Relaxed point defects in GaAlO3 (Pna21)

Each is one defect in a periodic cell, named by the atoms that it adds and removes. Nearby atoms may have rearranged, and its site needn't be the most stable one. Unless it was free, the lattice is the bulk crystal's, which may come from another functional.

O in place of one Al atom (Al15Ga16O49, charge -3), loosely relaxed in r2SCAN:
80
Lattice="4.9313 8.5029 0 4.9313 -8.5029 0 4.9313 0 -9.1639" pbc="T T T"
Ga 8.311 4.034 -9.161
O 11.527 -4.179 -8.362
O 9.242 -2.759 -8.28
O 11.597 -1.334 -8.255
O 9.131 -0.013 -8.318
O 13.999 -0.047 -8.259
O 6.85 -1.152 -8.171
O 8.798 5.674 -8.242
O 9.126 -5.703 -8.1
O 6.608 1.479 -8.022
O 11.536 1.55 -8.02
O 9.059 2.803 -7.95
O 10.818 4.94 -7.904
O 7.294 -4.217 -7.695
Ga 5.866 3.018 -7.275
Ga 8.318 -7.19 -7.24
Ga 8.3 1.229 -7.227
Ga 10.767 3.055 -7.18
Al 8.894 -3.008 -6.556
Al 11.489 -1.374 -6.482
Al 6.536 -1.307 -6.489
Al 9.095 5.517 -6.547
O 4.886 -1.481 -5.938
O 9.819 -1.549 -5.949
O 7.405 5.687 -5.908
O 9.856 -4.363 -5.848
O 7.368 -2.669 -5.756
O 7.422 0.115 -5.78
O 12.331 0.073 -5.831
O 4.785 1.477 -5.697
O 9.723 1.457 -5.656
O 7.254 2.767 -5.686
O 9.853 4.114 -5.689
O 7.268 -5.802 -5.646
Al 8.923 -5.651 -4.659
Al 6.47 1.384 -4.66
Ga 6.53 -3.971 -4.573
Ga 4.065 -0.291 -4.636
Ga 9.032 -0.333 -4.64
Al 11.401 1.346 -4.641
Al 8.932 2.838 -4.616
Ga 6.546 4.52 -4.636
O 8.157 -4.316 -3.711
O 10.643 0.012 -3.712
O 5.697 0.053 -3.719
O 5.624 2.837 -3.672
O 8.142 4.158 -3.667
O 5.641 -5.689 -3.608
O 3.177 1.386 -3.64
O 8.079 1.433 -3.613
O 5.672 -2.767 -3.451
O 3.19 -1.446 -3.467
O 8.176 -1.447 -3.427
O 5.704 5.669 -3.427
Ga 3.979 -2.96 -2.663
Ga 8.939 -2.982 -2.586
Ga 6.48 -1.261 -2.607
Ga 6.422 7.178 -2.522
Al 3.326 1.317 -1.867
Al 5.739 2.987 -1.893
Al 5.799 -5.576 -1.835
Al 8.241 1.36 -1.842
O 4.952 -7.002 -1.298
O 4.957 -4.138 -1.265
O 2.46 -0.086 -1.253
O 4.983 1.485 -1.35
O 2.5 2.754 -1.296
O 7.386 2.835 -1.296
O 4.714 4.253 -1.331
O 2.754 -2.762 -1.186
O 7.435 -2.641 -1.216
O 5.078 -1.417 -1.15
O 7.354 -0.02 -1.217
O 4.96 7.223 -1.217
Ga 3.344 -4.39 -0.14
Al 5.882 -2.793 -0.118
Al 3.363 -1.371 -0.086
Al 8.387 -1.395 -0.109
Ga 0.855 0.173 -0.015
Ga 5.81 0.295 -0.03

O in place of one Al atom (Al15Ga16O49, charge -5), loosely relaxed in r2SCAN:
80
Lattice="4.9313 8.5029 0 4.9313 -8.5029 0 4.9313 0 -9.1639" pbc="T T T"
O 11.647 -4.269 -8.408
O 9.288 -0.119 -8.289
O 14.031 -0.013 -8.253
O 9.161 -2.877 -8.175
O 11.662 -1.526 -8.166
O 11.533 4.386 -8.179
O 9.165 5.777 -8.217
O 6.726 -1.312 -8.13
O 6.689 1.518 -8.07
O 9.111 -5.657 -8.008
O 11.529 1.509 -7.896
O 8.98 3.153 -7.528
Ga 8.459 1.287 -7.403
Ga 8.352 -7.186 -7.213
Ga 5.901 3.038 -7.209
Ga 10.823 3.058 -7.092
Al 8.956 5.451 -6.515
Al 8.99 -2.883 -6.426
Al 11.505 -1.364 -6.441
Al 6.486 -1.158 -6.291
O 4.784 -1.532 -5.982
O 9.856 -1.455 -5.863
O 7.617 0.212 -5.947
O 9.877 -4.288 -5.836
O 7.36 -2.645 -5.826
O 12.359 0.074 -5.8
O 4.838 1.559 -5.834
O 7.337 5.649 -5.845
O 7.331 -5.745 -5.692
O 9.832 1.561 -5.65
O 7.293 2.841 -5.642
O 9.981 4.257 -5.647
Al 8.982 -5.616 -4.676
Al 6.479 1.486 -4.682
Ga 4.06 -0.328 -4.626
Ga 9.017 -0.227 -4.588
Al 11.446 1.412 -4.64
Al 8.964 2.901 -4.637
Ga 6.551 -3.848 -4.516
Ga 6.499 4.433 -4.412
O 5.91 -0.174 -4.282
O 8.189 -4.25 -3.757
O 5.607 2.819 -3.774
O 10.667 0.089 -3.692
O 3.243 1.377 -3.711
O 5.652 -5.645 -3.642
O 8.101 1.425 -3.638
O 8.209 4.2 -3.609
O 5.708 -2.705 -3.366
O 3.233 -1.466 -3.409
O 8.167 -1.361 -3.363
O 5.676 5.777 -3.401
Ga 8.884 -2.967 -2.556
Ga 6.473 7.279 -2.563
Ga 4.034 -2.958 -2.504
Ga 6.347 -1.073 -2.539
O 5.186 0.479 -2.039
Al 5.739 -5.623 -1.88
Al 3.581 1.322 -1.879
Al 8.19 1.375 -1.84
O 2.468 2.79 -1.569
O 4.952 -7.083 -1.35
O 4.856 -4.264 -1.205
O 7.426 -2.59 -1.178
O 2.496 -0.065 -1.214
O 4.765 4.564 -1.167
O 4.902 -1.787 -1.118
O 7.422 -0.047 -1.113
O 7.37 2.68 -1.141
O 5.107 7.142 -1.055
O 2.512 -2.746 -1.037
O 4.348 2.011 -0.427
Ga 5.77 0.835 -0.269
Ga 3.219 -4.578 -0.054
Al 5.904 -2.889 -0.065
Ga 3.467 3.677 -0.139
Al 5.784 5.64 -0.071
Al 3.436 -1.391 -0.023
Al 8.273 -1.363 -0.019
Ga 0.889 0.249 -0.018

O in place of one Al atom (Al15Ga16O49, charge -2, atomic moments summing to 0.9 μB), loosely relaxed in r2SCAN:
80
Lattice="4.9313 8.5029 0 4.9313 -8.5029 0 4.9313 0 -9.1639" pbc="T T T"
Ga 8.278 3.993 -9.16
O 11.5 -4.186 -8.346
O 13.988 -0.072 -8.259
O 9.115 -0.023 -8.299
O 9.135 -2.825 -8.229
O 11.574 -1.371 -8.244
O 6.839 -1.084 -8.157
O 8.766 5.64 -8.249
O 11.597 4.127 -8.063
O 8.998 -5.621 -8.03
O 11.552 1.428 -7.994
O 6.531 1.505 -8.037
O 9.049 2.78 -7.951
O 10.871 5.297 -8.035
Ga 8.206 1.226 -7.277
Ga 5.798 3.029 -7.266
Ga 8.342 -7.215 -7.228
Ga 10.69 2.765 -7.021
Al 9.048 -2.919 -6.455
Al 6.578 -1.303 -6.465
Al 11.535 -1.324 -6.468
Al 9.081 5.535 -6.537
O 7.406 -2.76 -5.9
O 4.922 -1.484 -5.94
O 9.876 -1.464 -5.911
O 7.416 5.718 -5.896
O 9.923 -4.332 -5.819
O 7.471 0.117 -5.782
O 12.396 0.086 -5.796
O 9.902 4.138 -5.761
O 7.303 -5.782 -5.654
O 4.831 1.52 -5.721
O 9.818 1.52 -5.668
O 7.31 2.756 -5.686
Al 8.961 -5.642 -4.651
Al 6.499 1.399 -4.661
Ga 6.565 -3.969 -4.593
Ga 4.1 -0.314 -4.608
Ga 9.056 -0.286 -4.577
Al 11.458 1.365 -4.593
Al 8.961 2.86 -4.624
Ga 6.592 4.525 -4.614
O 8.187 -4.303 -3.727
O 5.733 0.049 -3.729
O 10.672 0.041 -3.685
O 5.657 2.837 -3.664
O 8.19 4.174 -3.679
O 5.667 -5.663 -3.612
O 3.218 1.4 -3.634
O 8.131 1.414 -3.631
O 5.691 -2.772 -3.466
O 8.183 -1.479 -3.471
O 3.217 -1.445 -3.44
O 5.727 5.664 -3.412
Ga 4.003 -2.958 -2.636
Ga 8.959 -2.988 -2.573
Ga 6.505 -1.283 -2.608
Ga 6.435 7.172 -2.517
Al 3.324 1.311 -1.861
Al 5.73 2.971 -1.879
Al 5.787 -5.565 -1.834
Al 8.236 1.356 -1.849
O 4.936 -6.988 -1.284
O 4.978 1.467 -1.338
O 2.487 2.745 -1.296
O 7.387 2.826 -1.321
O 4.7 4.241 -1.313
O 4.943 -4.134 -1.245
O 2.743 -2.763 -1.172
O 7.419 -2.637 -1.228
O 2.447 -0.091 -1.248
O 7.351 -0.036 -1.232
O 4.956 7.205 -1.22
O 5.056 -1.437 -1.119
Ga 3.289 -4.388 -0.134
Al 5.853 -2.817 -0.107
Al 3.348 -1.364 -0.079
Al 8.365 -1.4 -0.128
Ga 0.821 0.173 -0.038
Ga 5.794 0.252 -0.044

O in place of one Al atom (Al15Ga16O49, charge -4, atomic moments summing to 0.9 μB), loosely relaxed in r2SCAN:
80
Lattice="4.9313 8.5029 0 4.9313 -8.5029 0 4.9313 0 -9.1639" pbc="T T T"
O 11.659 -4.224 -8.384
O 9.211 -0.099 -8.258
O 14.031 -0.02 -8.255
O 9.164 -2.865 -8.219
O 11.638 -1.466 -8.184
O 6.735 -1.345 -8.196
O 11.548 4.399 -8.216
O 9.168 5.771 -8.188
O 9.134 -5.671 -7.973
O 6.67 1.489 -8.044
O 11.553 1.5 -7.913
O 8.999 3.015 -7.623
Ga 8.363 -7.207 -7.195
Ga 8.387 1.247 -7.245
Ga 5.939 3.049 -7.222
Ga 10.831 3.06 -7.159
Al 9.019 -2.916 -6.457
Al 8.986 5.543 -6.461
Al 6.537 -1.267 -6.426
Al 11.495 -1.35 -6.441
O 7.377 -2.724 -5.881
O 4.872 -1.483 -5.926
O 9.841 -1.466 -5.881
O 7.51 0.12 -5.862
O 7.349 5.676 -5.854
O 9.905 -4.314 -5.85
O 12.352 0.074 -5.792
O 7.294 -5.735 -5.694
O 4.792 1.46 -5.743
O 7.306 2.749 -5.691
O 9.948 4.226 -5.718
O 9.779 1.497 -5.647
Al 8.983 -5.635 -4.66
Al 8.948 2.88 -4.651
Ga 6.557 -3.927 -4.565
Ga 4.086 -0.263 -4.601
Ga 9.025 -0.25 -4.57
Al 6.475 1.45 -4.622
Al 11.43 1.396 -4.646
Ga 6.501 4.438 -4.421
O 5.85 -0.105 -3.958
O 8.197 -4.273 -3.756
O 5.629 2.84 -3.792
O 5.638 -5.653 -3.658
O 10.666 0.078 -3.683
O 3.19 1.419 -3.679
O 8.215 4.207 -3.664
O 8.107 1.413 -3.634
O 5.725 -2.782 -3.395
O 3.255 -1.442 -3.42
O 8.202 -1.422 -3.385
O 5.699 5.776 -3.414
Ga 4.029 -2.953 -2.551
Ga 8.93 -3 -2.587
Ga 6.497 7.272 -2.57
Ga 6.469 -1.234 -2.528
O 5.113 0.73 -1.957
Al 5.705 -5.59 -1.889
Al 3.468 1.397 -1.86
Al 8.153 1.406 -1.836
O 7.358 -5.67 -1.489
O 4.931 -7.058 -1.352
O 4.887 -4.193 -1.202
O 7.424 -2.577 -1.182
O 4.958 -1.679 -1.155
O 2.472 -0.025 -1.214
O 7.445 2.789 -1.196
O 4.764 4.579 -1.16
O 2.529 -2.689 -1.098
O 7.379 -0.039 -1.141
O 5.088 7.15 -1.06
O 4.46 2.041 -0.491
Ga 5.731 0.668 -0.157
Al 5.894 -2.869 -0.08
Al 3.423 -1.362 -0.076
Ga 0.86 0.279 -0.05
Ga 3.459 3.739 -0.117
Al 5.799 5.655 -0.093
Ga 3.268 -4.568 -0.03
Al 8.286 -1.357 -0.029

Ga in place of one O atom (Al16Ga17O47, charge +1), loosely relaxed in r2SCAN:
80
Lattice="4.9313 8.5029 0 4.9313 -8.5029 0 4.9313 0 -9.1639" pbc="T T T"
Ga 10.695 0.299 -9.153
Ga 5.713 0.295 -9.058
Ga 8.258 3.988 -9.135
O 11.529 -4.189 -8.314
O 11.574 -1.398 -8.253
O 11.567 4.338 -8.275
O 9.18 5.633 -8.257
O 9.146 -2.834 -8.222
O 6.703 -1.386 -8.18
O 9.114 -0.091 -8.182
O 13.969 -0.076 -8.163
O 9.052 -5.793 -8.127
O 11.531 1.449 -7.966
O 6.636 1.465 -7.97
O 9.099 2.811 -7.968
Ga 5.78 2.978 -7.321
Ga 8.344 1.281 -7.174
Ga 10.829 3.002 -7.212
Ga 8.292 -7.217 -7.139
Al 9.003 -3.035 -6.474
Al 11.55 -1.369 -6.498
Al 9.143 5.544 -6.486
Al 6.587 -1.315 -6.409
O 7.492 5.681 -6.099
O 9.784 -4.519 -5.97
O 7.387 -2.789 -5.883
O 4.949 -1.5 -5.863
O 12.334 0.039 -5.766
O 7.455 0.084 -5.765
O 9.973 4.122 -5.794
O 7.323 -5.816 -5.713
O 9.947 -1.659 -5.695
O 4.809 1.412 -5.688
O 9.762 1.433 -5.652
O 7.343 2.69 -5.685
Ga 6.795 4.258 -4.8
Al 8.973 -5.671 -4.676
Ga 6.56 -3.958 -4.557
Ga 4.05 -0.314 -4.596
Al 6.448 1.338 -4.636
Al 11.453 1.365 -4.65
Al 9.06 2.796 -4.605
Ga 8.96 -0.18 -4.524
Ga 5.725 5.938 -3.981
O 8.24 -4.278 -3.727
O 5.65 0.039 -3.671
O 10.612 0.116 -3.653
O 8.321 4.098 -3.672
O 5.736 -5.667 -3.63
O 3.178 1.381 -3.622
O 8.105 1.388 -3.607
O 5.627 2.74 -3.649
O 5.695 -2.794 -3.376
O 3.073 -1.506 -3.448
O 8.096 -1.413 -3.404
Ga 3.958 -2.983 -2.625
Ga 6.401 -1.23 -2.577
Ga 8.786 -2.942 -2.503
Ga 6.399 7.466 -2.358
Al 3.325 1.372 -1.85
Al 5.768 2.948 -1.894
Al 5.776 -5.552 -1.844
Al 8.236 1.328 -1.823
O 4.976 -7.037 -1.302
O 4.957 1.507 -1.271
O 2.513 2.842 -1.32
O 7.411 2.802 -1.334
O 4.92 4.399 -1.259
O 4.871 -4.145 -1.212
O 7.344 -0.069 -1.18
O 2.543 -2.701 -1.106
O 7.5 -2.719 -1.091
O 5.005 -1.481 -1.11
O 2.468 -0.014 -1.129
O 5.037 7.135 -0.958
Al 5.819 -2.858 -0.084
Al 5.863 5.669 -0.052
Ga 3.298 -4.529 -0.039
Al 3.386 -1.367 -0.024
Al 8.29 -1.352 -0.017

Ga in place of one O atom (Al16Ga17O47, charge +3), loosely relaxed in r2SCAN:
80
Lattice="4.9313 8.5029 0 4.9313 -8.5029 0 4.9313 0 -9.1639" pbc="T T T"
O 6.637 -1.451 -8.264
O 11.602 -1.425 -8.262
O 14.008 -0.09 -8.345
O 11.453 4.115 -8.344
O 9.155 5.626 -8.259
O 11.505 -4.214 -8.237
O 9.111 -2.895 -8.231
O 9.066 -0.158 -8.249
O 11.447 1.505 -8.149
O 9.197 2.785 -8.145
O 9.036 -5.732 -7.997
O 6.642 1.434 -7.99
Ga 8.269 -7.279 -7.314
Ga 8.369 1.235 -7.267
Ga 5.817 2.927 -7.196
Ga 10.753 2.975 -6.899
Al 8.998 -2.946 -6.454
Al 6.562 -1.314 -6.486
Al 11.461 -1.257 -6.492
Al 9.061 5.634 -6.489
O 7.412 5.82 -5.969
O 7.329 -2.816 -5.944
O 9.84 -1.502 -5.895
O 4.912 -1.403 -5.927
O 12.355 0.164 -5.882
O 9.894 -4.341 -5.795
O 7.481 0.075 -5.829
O 9.767 1.595 -5.772
O 7.274 -5.733 -5.673
O 4.882 1.569 -5.672
O 7.275 2.796 -5.677
O 9.842 4.218 -5.742
Al 6.527 1.304 -4.762
Ga 6.603 4.637 -4.835
Al 8.9 -5.632 -4.707
Ga 4.074 -0.263 -4.6
Ga 8.996 -0.336 -4.595
Al 11.416 1.387 -4.62
Al 8.915 2.871 -4.621
Ga 6.557 -3.932 -4.54
O 5.626 -5.658 -3.655
O 8.19 -4.334 -3.68
O 10.623 0.037 -3.75
O 5.698 0.106 -3.708
O 3.197 1.393 -3.659
O 8.102 1.394 -3.668
O 8.058 4.154 -3.633
O 8.139 -1.508 -3.457
O 5.663 -2.784 -3.415
O 3.208 -1.467 -3.449
O 5.753 5.563 -3.388
Ga 6.039 3.344 -2.754
Ga 6.438 -1.251 -2.68
Ga 3.969 -2.982 -2.618
Ga 8.919 -2.984 -2.603
Ga 6.439 7.226 -2.647
Al 5.756 -5.607 -1.876
Al 3.348 1.307 -1.867
Al 8.17 1.282 -1.878
O 4.898 -7.049 -1.336
O 7.343 -0.167 -1.256
O 2.472 2.74 -1.314
O 7.281 2.751 -1.297
O 4.877 -4.195 -1.233
O 2.401 -0.114 -1.237
O 4.971 1.404 -1.215
O 4.972 4.184 -1.185
O 5 6.884 -1.211
O 2.564 -2.827 -1.09
O 7.512 -2.848 -1.1
O 5.01 -1.55 -1.12
Al 5.726 2.71 -0.223
Al 5.816 -2.92 -0.081
Al 3.326 -1.423 -0.082
Al 8.317 -1.431 -0.119
Ga 5.735 0.033 -0.066
Ga 3.209 4.006 -0.052
Al 5.83 5.611 -0.097
Ga 3.362 -4.488 -0.015
Ga 0.853 0.302 -0.041

Ga in place of one O atom (Al16Ga17O47, charge +5), loosely relaxed in r2SCAN:
80
Lattice="4.9313 8.5029 0 4.9313 -8.5029 0 4.9313 0 -9.1639" pbc="T T T"
Ga 8.35 -4.533 -9.07
O 14.023 -0.116 -8.381
O 11.457 4.114 -8.359
O 6.643 -1.456 -8.275
O 11.591 -1.424 -8.313
O 9.093 -0.19 -8.272
O 9.133 5.617 -8.255
O 11.459 -4.221 -8.197
O 9.08 -2.905 -8.245
O 11.412 1.502 -8.21
O 9.19 2.784 -8.195
O 9.04 -5.8 -7.94
O 6.67 1.434 -7.947
Ga 13.116 1.161 -7.417
Ga 8.421 1.202 -7.314
Ga 5.809 2.894 -7.149
Ga 10.707 3.003 -6.941
Al 8.989 -2.935 -6.459
Al 6.567 -1.313 -6.492
Al 11.457 -1.234 -6.544
Al 9.073 5.669 -6.481
O 7.321 -2.822 -5.96
O 7.425 5.867 -5.992
O 9.86 -1.514 -5.911
O 4.919 -1.365 -5.931
O 12.349 0.19 -5.926
O 9.861 -4.341 -5.786
O 7.512 0.065 -5.846
O 9.728 1.612 -5.802
O 7.216 -5.713 -5.709
O 9.806 4.23 -5.736
O 4.943 1.616 -5.59
O 7.215 2.87 -5.548
Ga 6.604 4.655 -4.947
Al 8.798 -5.642 -4.817
Al 6.577 1.245 -4.791
Al 11.389 1.398 -4.651
Ga 6.578 -3.962 -4.575
Ga 9.021 -0.353 -4.636
Ga 4.071 -0.226 -4.609
Al 8.914 2.884 -4.606
O 10.618 0.048 -3.777
O 5.618 -5.644 -3.664
O 8.226 -4.382 -3.696
O 5.711 0.126 -3.707
O 3.176 1.403 -3.698
O 8.09 1.419 -3.673
O 8.076 4.232 -3.582
O 5.775 -2.753 -3.456
O 8.223 -1.537 -3.477
O 3.203 -1.445 -3.449
O 5.795 5.481 -3.419
Ga 6.537 -1.209 -2.749
Ga 8.905 -3.049 -2.589
Ga 4.158 -2.838 -2.618
Ga 6.429 7.3 -2.642
Ga 6.703 4.27 -2.269
Al 5.761 -5.596 -1.884
Al 3.351 1.326 -1.902
Al 8.182 1.288 -1.9
O 4.906 -7.041 -1.337
O 7.353 -0.175 -1.293
O 4.977 1.379 -1.276
O 2.477 2.749 -1.313
O 7.334 2.782 -1.284
O 4.866 -4.191 -1.232
O 4.964 -1.597 -1.159
O 2.4 -0.106 -1.235
O 5.049 4.202 -1.238
O 5.012 6.844 -1.247
O 2.508 -2.875 -1.134
O 7.52 -2.887 -1.099
Al 5.698 2.691 -0.306
Al 8.315 -1.442 -0.157
Al 5.812 -2.927 -0.079
Al 3.317 -1.421 -0.09
Ga 5.724 0.026 -0.136
Ga 0.868 0.348 -0.033
Ga 3.152 3.994 -0.011
Al 5.789 5.641 -0.01

Ga in place of one O atom (Al16Ga17O47, charge -1), loosely relaxed in r2SCAN:
80
Lattice="4.9313 8.5029 0 4.9313 -8.5029 0 4.9313 0 -9.1639" pbc="T T T"
Al 13.279 -1.382 -9.158
Ga 5.728 0.222 -9.117
Ga 10.727 0.225 -9.138
O 11.593 -4.22 -8.26
O 9.224 -2.845 -8.167
O 6.769 -1.419 -8.156
O 11.63 -1.425 -8.197
O 9.13 -0.111 -8.189
O 11.624 4.356 -8.173
O 9.177 5.611 -8.196
O 9.086 -5.757 -8.096
O 13.975 -0.051 -8.132
O 6.627 1.429 -7.986
O 11.533 1.443 -8.018
O 9.085 2.785 -7.972
Ga 5.818 2.963 -7.267
Ga 8.279 -7.187 -7.161
Ga 8.344 1.249 -7.204
Ga 10.814 2.982 -7.242
Al 9.099 5.563 -6.457
Al 9.028 -2.999 -6.413
Al 11.497 -1.361 -6.427
Al 6.616 -1.304 -6.407
O 7.459 5.707 -5.979
O 9.813 -4.48 -5.893
O 7.39 -2.779 -5.854
O 4.976 -1.504 -5.867
O 7.317 -5.87 -5.798
O 9.877 -1.57 -5.761
O 12.339 0.038 -5.763
O 7.45 0.13 -5.787
O 9.932 4.132 -5.813
O 4.816 1.446 -5.696
O 9.739 1.478 -5.707
O 7.294 2.774 -5.646
Al 8.948 -5.669 -4.657
Ga 4.116 -0.234 -4.666
Al 11.428 1.398 -4.687
Ga 6.735 4.417 -4.724
Ga 6.444 -3.948 -4.622
Ga 8.999 -0.248 -4.562
Al 6.476 1.407 -4.625
Al 9.003 2.796 -4.619
O 7.972 -4.451 -3.764
O 5.67 -5.681 -3.658
O 5.683 0.119 -3.706
O 10.6 0.193 -3.692
O 8.352 4.149 -3.692
O 3.152 1.38 -3.639
O 8.114 1.409 -3.618
O 5.561 2.697 -3.585
O 7.947 -1.331 -3.485
O 5.756 -2.808 -3.318
O 3.466 -1.346 -3.348
Ga 5.642 5.633 -3.236
Ga 8.466 -2.979 -2.709
Ga 3.997 -2.991 -2.6
Ga 6.316 -1.146 -2.585
Ga 6.635 7.493 -2.63
Al 5.807 -5.574 -1.875
Al 3.352 1.329 -1.867
Al 8.278 1.289 -1.84
Al 5.792 2.872 -1.836
O 5.002 -7.042 -1.307
O 4.98 1.412 -1.27
O 2.54 2.798 -1.325
O 7.457 2.756 -1.325
O 4.946 -4.172 -1.191
O 2.503 -0.06 -1.151
O 7.378 -0.101 -1.177
O 2.69 -2.834 -1.011
O 7.517 -2.793 -1.037
O 5.083 -1.484 -1.044
O 5.07 4.255 -1.049
O 5.043 7.128 -0.831
Ga 3.314 -4.517 -0.029
Al 5.87 -2.899 -0.035
Al 3.418 -1.409 -0.005
Ga 3.379 3.989 -0.009
Al 5.876 5.647 -0.037

Ga in place of one O atom (Al16Ga17O47, charge -3), loosely relaxed in r2SCAN:
80
Lattice="4.9313 8.5029 0 4.9313 -8.5029 0 4.9313 0 -9.1639" pbc="T T T"
Al 8.37 -1.372 -9.151
Al 13.279 -1.394 -9.155
Ga 5.739 0.214 -9.156
Ga 8.253 3.927 -9.124
O 11.563 -4.222 -8.267
O 11.633 -1.387 -8.225
O 9.136 -0.057 -8.22
O 13.973 -0.033 -8.162
O 9.096 -5.781 -8.122
O 6.772 -4.106 -8.097
O 9.291 -2.811 -8.133
O 6.773 -1.389 -8.138
O 9.177 5.689 -8.143
O 6.613 1.416 -8.001
O 11.509 1.449 -8.017
O 9.014 2.781 -7.834
Ga 5.808 2.941 -7.264
Ga 10.804 3.011 -7.288
Ga 8.264 -7.19 -7.171
Ga 8.313 1.221 -7.174
Al 11.474 -1.333 -6.471
Al 9.021 -2.981 -6.402
Al 6.597 -1.297 -6.399
Al 9.104 5.563 -6.426
O 7.444 5.737 -6.06
O 9.746 -4.51 -5.942
O 9.838 -1.493 -5.856
O 9.998 4.135 -5.853
O 7.321 -5.903 -5.807
O 7.392 -2.742 -5.819
O 4.968 -1.501 -5.842
O 12.321 0.032 -5.769
O 7.44 0.127 -5.778
O 4.793 1.399 -5.726
O 9.734 1.445 -5.676
O 7.249 2.759 -5.673
Ga 6.666 4.513 -4.806
Al 8.924 -5.682 -4.676
Ga 4.121 -0.219 -4.653
Al 11.421 1.384 -4.691
Al 8.992 2.788 -4.657
Ga 6.43 -3.92 -4.578
Ga 9.015 -0.272 -4.576
Al 6.456 1.405 -4.607
O 8.436 4.23 -3.891
O 7.991 -4.415 -3.789
O 5.67 -5.686 -3.667
O 5.73 0.049 -3.722
O 10.593 0.179 -3.68
O 3.131 1.376 -3.651
O 8.101 1.438 -3.619
O 5.481 2.589 -3.639
O 8.012 -1.363 -3.47
O 3.433 -1.314 -3.359
O 5.686 -2.803 -3.31
Ga 5.935 5.289 -2.91
Ga 8.671 -2.972 -2.749
Ga 6.549 7.395 -2.695
Ga 3.86 -3.002 -2.621
Ga 6.363 -1.214 -2.572
Al 5.799 -5.579 -1.885
Al 3.373 1.315 -1.883
Al 5.82 3.106 -1.918
Al 8.255 1.309 -1.842
O 4.99 -7.047 -1.333
O 5.008 1.489 -1.324
O 7.464 2.745 -1.274
O 2.516 2.762 -1.328
O 4.953 -4.174 -1.202
O 2.495 -0.072 -1.172
O 7.393 -0.096 -1.198
O 7.512 -2.761 -1.062
O 5.098 -1.434 -1.039
O 2.788 -2.808 -0.876
O 5.048 7.12 -0.835
O 4.985 4.098 -0.684
Al 5.88 -2.868 -0.055
Ga 5.789 0.288 -0.057
Ga 3.34 -4.51 -0.027
Al 5.864 5.615 -0.013

Ga in place of one O atom (Al16Ga17O47, charge +2, atomic moments summing to 0.9 μB), loosely relaxed in r2SCAN:
80
Lattice="4.9313 8.5029 0 4.9313 -8.5029 0 4.9313 0 -9.1639" pbc="T T T"
Ga 8.263 3.987 -9.126
Ga 5.729 0.311 -9.05
O 11.539 -4.177 -8.3
O 11.593 -1.405 -8.29
O 11.585 4.334 -8.292
O 9.139 -2.858 -8.24
O 6.702 -1.382 -8.177
O 9.158 -0.106 -8.171
O 13.979 -0.08 -8.191
O 9.167 5.631 -8.239
O 9.085 -5.774 -8.053
O 6.652 1.473 -7.964
O 11.548 1.451 -7.97
O 9.111 2.801 -7.967
Ga 5.834 2.988 -7.275
Ga 8.357 1.262 -7.194
Ga 10.838 3.009 -7.218
Ga 8.306 -7.233 -7.145
Al 11.532 -1.331 -6.554
Al 8.985 -3.036 -6.492
Al 9.075 5.535 -6.46
Al 6.557 -1.329 -6.406
O 7.411 5.7 -6.023
O 9.845 -4.46 -5.89
O 7.372 -2.803 -5.891
O 4.913 -1.509 -5.861
O 9.911 -1.617 -5.787
O 12.335 0.047 -5.782
O 7.419 0.089 -5.775
O 9.933 4.112 -5.789
O 7.291 -5.803 -5.693
O 4.797 1.433 -5.666
O 7.312 2.714 -5.675
O 9.735 1.404 -5.619
Al 8.94 -5.677 -4.662
Ga 6.682 4.262 -4.738
Ga 6.548 -3.987 -4.581
Ga 4.053 -0.313 -4.588
Al 6.433 1.343 -4.642
Al 11.429 1.331 -4.643
Al 9.016 2.822 -4.612
Ga 8.907 -0.139 -4.547
Ga 10.636 -2.279 -4.084
O 8.2 -4.316 -3.717
O 10.649 -0.093 -3.7
O 5.662 0.038 -3.667
O 8.24 4.138 -3.679
O 5.684 -5.717 -3.623
O 3.159 1.366 -3.613
O 8.091 1.393 -3.606
O 5.64 2.81 -3.648
O 5.705 -2.815 -3.391
O 3.087 -1.505 -3.443
O 8.15 -1.45 -3.429
Ga 3.982 -2.983 -2.622
Ga 6.431 -1.256 -2.596
Ga 8.797 -3.012 -2.529
Ga 6.541 7.412 -2.241
Al 5.798 2.963 -1.875
Al 5.782 -5.562 -1.845
Al 8.252 1.315 -1.824
Al 3.344 1.396 -1.843
O 4.994 -7.056 -1.309
O 4.983 1.518 -1.283
O 7.442 2.795 -1.324
O 2.52 2.856 -1.317
O 4.934 4.405 -1.262
O 4.863 -4.16 -1.216
O 7.357 -0.085 -1.206
O 7.51 -2.731 -1.115
O 2.516 -2.633 -1.136
O 5.007 -1.5 -1.126
O 2.51 0.029 -1.075
O 5.059 7.105 -0.998
Al 5.831 -2.866 -0.102
Al 8.305 -1.361 -0.051
Ga 3.329 -4.569 -0.014
Al 3.411 -1.369 -0.001
Ga 5.787 0.304 -0.011
Al 5.861 5.668 -0.035
